Relaxed structures from a DFT study of AlCl3 adsorbed on GaN(0001), with three F for every four top Ga atoms

They can include metastable forms and reference structures, such as a clean host or a free molecule. Learned potentials proposed many of the starting structures, and made any amorphous part.

A slab (F9Ga48H9N48), relaxed in r2SCAN+rVV10 with the first 57 atoms held:
114
Lattice="11.0056 0 0 -5.5028 9.5311 0 0 0 28" pbc="T T F"
H 1.827 0.012 5
H -0.903 1.589 5
H 1.827 3.165 5
H 7.33 3.189 5
H 4.599 4.766 5
H 7.33 6.342 5
H 1.827 6.366 5
H -0.903 7.943 5
H 1.827 9.519 5
N 7.339 0.003 6.02
N 4.586 1.589 5.953
N 10.085 1.589 6.02
N 1.836 3.18 6.02
N 7.339 3.174 6.02
N -0.917 4.766 5.953
N 4.582 4.766 6.02
N -3.667 6.357 6.02
N 1.836 6.351 6.02
N -0.921 7.943 6.02
N 4.586 7.943 5.953
N -3.667 9.528 6.02
Ga 3.708 0.068 6.603
Ga 0.917 1.589 6.64
Ga 6.341 1.589 6.603
Ga 3.708 3.109 6.603
Ga -1.795 3.245 6.603
Ga 0.839 4.766 6.603
Ga 6.42 4.766 6.64
Ga -1.795 6.286 6.603
Ga 3.708 6.422 6.603
Ga 0.917 7.943 6.64
Ga 6.341 7.943 6.603
Ga 3.708 9.463 6.603
N 3.668 0 8.559
N 9.171 0 8.559
N 0.917 1.589 8.559
N 6.42 1.589 8.559
N -1.834 3.177 8.559
N 3.668 3.177 8.559
N 0.917 4.766 8.559
N 6.42 4.766 8.559
N -1.834 6.354 8.559
N 3.668 6.354 8.559
N -4.586 7.943 8.559
N 0.917 7.943 8.559
Ga 1.834 0 9.197
Ga 7.337 0 9.197
Ga -0.917 1.589 9.197
Ga 4.586 1.589 9.197
Ga 1.834 3.177 9.197
Ga 7.337 3.177 9.197
Ga -0.917 4.766 9.197
Ga 4.586 4.766 9.197
Ga -3.668 6.354 9.197
Ga 1.834 6.354 9.197
Ga -0.917 7.943 9.197
Ga 4.586 7.943 9.197
N 1.835 0.002 11.149
N 4.616 1.597 11.117
N 1.825 3.145 11.115
N 7.334 3.182 11.149
N -0.939 4.744 11.117
N 4.567 4.787 11.115
N -3.677 6.382 11.115
N 1.832 6.354 11.149
N -0.885 7.935 11.115
N -0.915 1.59 11.185
N 4.586 7.941 11.186
N 1.832 9.529 11.184
Ga 3.7 0 11.716
Ga 3.669 3.177 11.71
Ga 0.901 4.739 11.716
Ga 6.405 4.793 11.722
Ga -1.834 6.354 11.711
Ga 0.927 1.577 11.845
Ga 6.424 1.603 11.839
Ga 9.156 3.181 11.839
Ga 3.654 6.351 11.839
Ga 0.922 7.928 11.845
Ga -4.576 7.954 11.839
Ga 9.171 0 11.852
N 3.793 0 13.607
N 3.668 3.178 13.609
N 0.855 4.657 13.607
N 6.357 4.875 13.612
N -1.834 6.355 13.609
N 9.171 0.001 13.827
N 0.968 1.559 13.836
N 6.42 1.647 13.831
N 9.121 3.207 13.832
N 3.617 6.324 13.832
N 0.917 7.884 13.836
N -4.534 7.972 13.832
Ga 4.535 1.633 14.324
Ga 1.898 3.199 14.325
Ga 4.571 4.7 14.327
Ga -0.931 4.831 14.324
Ga -3.604 6.334 14.326
Ga -0.968 7.898 14.326
Ga 7.317 0.001 14.432
Ga -0.907 1.607 14.432
Ga 7.231 3.36 14.408
Ga 1.728 6.17 14.409
Ga 4.596 7.925 14.429
Ga -3.456 9.53 14.409
F 3.117 1.435 15.655
F 5.455 3.566 15.655
F 2.437 4.53 15.654
F 7.941 5.004 15.655
F -0.047 5.961 15.655
F -2.39 8.099 15.655
F 7.013 0.006 16.171
F -0.76 1.869 16.172
F 4.747 7.664 16.169

A slab (AlCl3F9Ga48H9N48), relaxed in r2SCAN+rVV10 with the first 57 atoms held:
118
Lattice="11.0056 0 0 -5.5028 9.5311 0 0 0 32" pbc="T T F"
H 1.827 0.012 5
H -0.903 1.589 5
H 1.827 3.165 5
H 7.33 3.189 5
H 4.599 4.766 5
H 7.33 6.342 5
H 1.827 6.366 5
H -0.903 7.943 5
H 1.827 9.519 5
N 7.339 0.003 6.02
N 4.586 1.589 5.953
N 10.085 1.589 6.02
N 1.836 3.18 6.02
N 7.339 3.174 6.02
N -0.917 4.766 5.953
N 4.582 4.766 6.02
N -3.667 6.357 6.02
N 1.836 6.351 6.02
N -0.921 7.943 6.02
N 4.586 7.943 5.953
N -3.667 9.528 6.02
Ga 3.708 0.068 6.603
Ga 0.917 1.589 6.64
Ga 6.341 1.589 6.603
Ga 3.708 3.109 6.603
Ga -1.795 3.245 6.603
Ga 0.839 4.766 6.603
Ga 6.42 4.766 6.64
Ga -1.795 6.286 6.603
Ga 3.708 6.422 6.603
Ga 0.917 7.943 6.64
Ga 6.341 7.943 6.603
Ga 3.708 9.463 6.603
N 3.668 0 8.559
N 9.171 0 8.559
N 0.917 1.589 8.559
N 6.42 1.589 8.559
N -1.834 3.177 8.559
N 3.668 3.177 8.559
N 0.917 4.766 8.559
N 6.42 4.766 8.559
N -1.834 6.354 8.559
N 3.668 6.354 8.559
N -4.586 7.943 8.559
N 0.917 7.943 8.559
Ga 1.834 0 9.197
Ga 7.337 0 9.197
Ga -0.917 1.589 9.197
Ga 4.586 1.589 9.197
Ga 1.834 3.177 9.197
Ga 7.337 3.177 9.197
Ga -0.917 4.766 9.197
Ga 4.586 4.766 9.197
Ga -3.668 6.354 9.197
Ga 1.834 6.354 9.197
Ga -0.917 7.943 9.197
Ga 4.586 7.943 9.197
N 1.854 0.004 11.148
N 4.586 1.577 11.126
N 10.088 1.585 11.142
N 1.809 3.167 11.111
N 4.609 4.779 11.103
N 1.837 6.34 11.149
N -3.671 6.361 11.137
N 4.588 7.962 11.136
N 7.321 3.172 11.152
N -0.93 4.766 11.154
N -0.898 7.952 11.164
N 1.826 9.522 11.165
Ga 3.664 3.187 11.678
Ga 3.683 0.011 11.844
Ga 9.167 0.006 11.818
Ga 0.918 1.577 11.804
Ga 6.395 1.578 11.815
Ga 9.158 3.16 11.78
Ga 0.914 4.743 11.773
Ga 6.419 4.777 11.791
Ga -1.841 6.375 11.778
Ga 3.694 6.356 11.756
Ga 0.936 7.922 11.839
Ga -4.584 7.959 11.792
N 3.635 3.239 13.538
N 0.912 1.585 13.735
N 9.124 3.166 13.738
N -1.848 6.379 13.736
N 3.734 6.353 13.675
N -4.573 7.971 13.727
N 3.723 0.034 13.814
N 9.167 0.018 13.771
N 6.361 1.581 13.782
N 0.883 4.706 13.75
N 6.415 4.804 13.75
N 0.98 7.861 13.817
Ga -0.952 4.766 14.215
Ga 7.26 3.173 14.316
Ga 1.94 6.227 14.325
Ga -3.683 6.401 14.33
Ga -0.907 1.595 14.418
Ga 4.486 1.754 14.416
Ga 1.91 3.134 14.357
Ga 4.533 4.711 14.359
Ga -0.879 7.953 14.43
Ga 4.601 7.953 14.365
Ga 1.829 9.521 14.421
Ga 1.866 0.036 14.451
F 5.143 3.349 15.638
F 2.683 4.982 15.637
F 2.85 2.046 15.661
F 4.463 7.619 16.091
F -3.707 9.106 16.143
F 7.198 0.167 16.164
F 7.699 3.309 16.204
F -1.088 4.807 16.153
F -0.808 7.647 16.162
Cl -0.65 1.789 16.561
Cl 7.268 6.226 16.663
Al -2.464 4.479 17.157
Cl -2.194 4.186 19.162

A slab (F9Ga48H9N48), relaxed in r2SCAN+rVV10 with the first 57 atoms held:
114
Lattice="11.0056 0 0 -5.5028 9.5311 0 0 0 28" pbc="T T F"
H 1.827 0.012 5
H -0.903 1.589 5
H 1.827 3.165 5
H 7.33 3.189 5
H 4.599 4.766 5
H 7.33 6.342 5
H 1.827 6.366 5
H -0.903 7.943 5
H 1.827 9.519 5
N 7.339 0.003 6.02
N 4.586 1.589 5.953
N 10.085 1.589 6.02
N 1.836 3.18 6.02
N 7.339 3.174 6.02
N -0.917 4.766 5.953
N 4.582 4.766 6.02
N -3.667 6.357 6.02
N 1.836 6.351 6.02
N -0.921 7.943 6.02
N 4.586 7.943 5.953
N -3.667 9.528 6.02
Ga 3.708 0.068 6.603
Ga 0.917 1.589 6.64
Ga 6.341 1.589 6.603
Ga 3.708 3.109 6.603
Ga -1.795 3.245 6.603
Ga 0.839 4.766 6.603
Ga 6.42 4.766 6.64
Ga -1.795 6.286 6.603
Ga 3.708 6.422 6.603
Ga 0.917 7.943 6.64
Ga 6.341 7.943 6.603
Ga 3.708 9.463 6.603
N 3.668 0 8.559
N 9.171 0 8.559
N 0.917 1.589 8.559
N 6.42 1.589 8.559
N -1.834 3.177 8.559
N 3.668 3.177 8.559
N 0.917 4.766 8.559
N 6.42 4.766 8.559
N -1.834 6.354 8.559
N 3.668 6.354 8.559
N -4.586 7.943 8.559
N 0.917 7.943 8.559
Ga 1.834 0 9.197
Ga 7.337 0 9.197
Ga -0.917 1.589 9.197
Ga 4.586 1.589 9.197
Ga 1.834 3.177 9.197
Ga 7.337 3.177 9.197
Ga -0.917 4.766 9.197
Ga 4.586 4.766 9.197
Ga -3.668 6.354 9.197
Ga 1.834 6.354 9.197
Ga -0.917 7.943 9.197
Ga 4.586 7.943 9.197
N 1.849 0.021 11.129
N 4.616 1.606 11.124
N 1.831 3.165 11.115
N -0.953 4.737 11.137
N 4.574 4.797 11.12
N -3.68 6.375 11.105
N -0.904 7.922 11.132
N -0.908 1.577 11.178
N 7.352 3.172 11.166
N 1.834 6.363 11.157
N 4.592 7.929 11.154
N 1.808 9.524 11.174
Ga 3.7 0.008 11.729
Ga 3.679 3.195 11.721
Ga 0.894 4.753 11.717
Ga 6.415 4.788 11.739
Ga 0.942 1.59 11.818
Ga -1.865 6.341 11.757
Ga -4.564 7.966 11.792
Ga 3.656 9.5 11.786
Ga 6.423 1.605 11.852
Ga 9.175 3.151 11.867
Ga 3.662 6.362 11.853
Ga 0.903 7.925 11.85
N 3.784 0.023 13.626
N 3.682 3.227 13.621
N 0.836 4.695 13.606
N 6.385 4.839 13.619
N -1.914 6.325 13.673
N -4.499 8.031 13.714
N 3.633 9.449 13.716
N 0.996 1.608 13.809
N 6.42 1.636 13.859
N 9.193 3.097 13.93
N 3.63 6.368 13.868
N 0.868 7.881 13.867
Ga 10.157 1.414 14.344
Ga 4.526 1.67 14.34
Ga 1.908 3.253 14.287
Ga -1.035 7.89 14.313
Ga 2.018 0.024 14.413
Ga 7.265 3.343 14.446
Ga 4.617 4.749 14.382
Ga -0.956 4.819 14.364
Ga 1.733 6.189 14.399
Ga 7.275 6.356 14.435
Ga 4.72 7.947 14.431
Ga 1.816 9.512 14.396
F 10.732 0.146 15.726
F 3.105 1.461 15.669
F 5.41 3.523 15.677
F 2.399 4.572 15.667
F 7.977 4.789 15.678
F -0.105 5.887 15.716
F 5.648 6.624 15.691
F -2.486 8.112 15.659
F 1.934 9.524 16.166
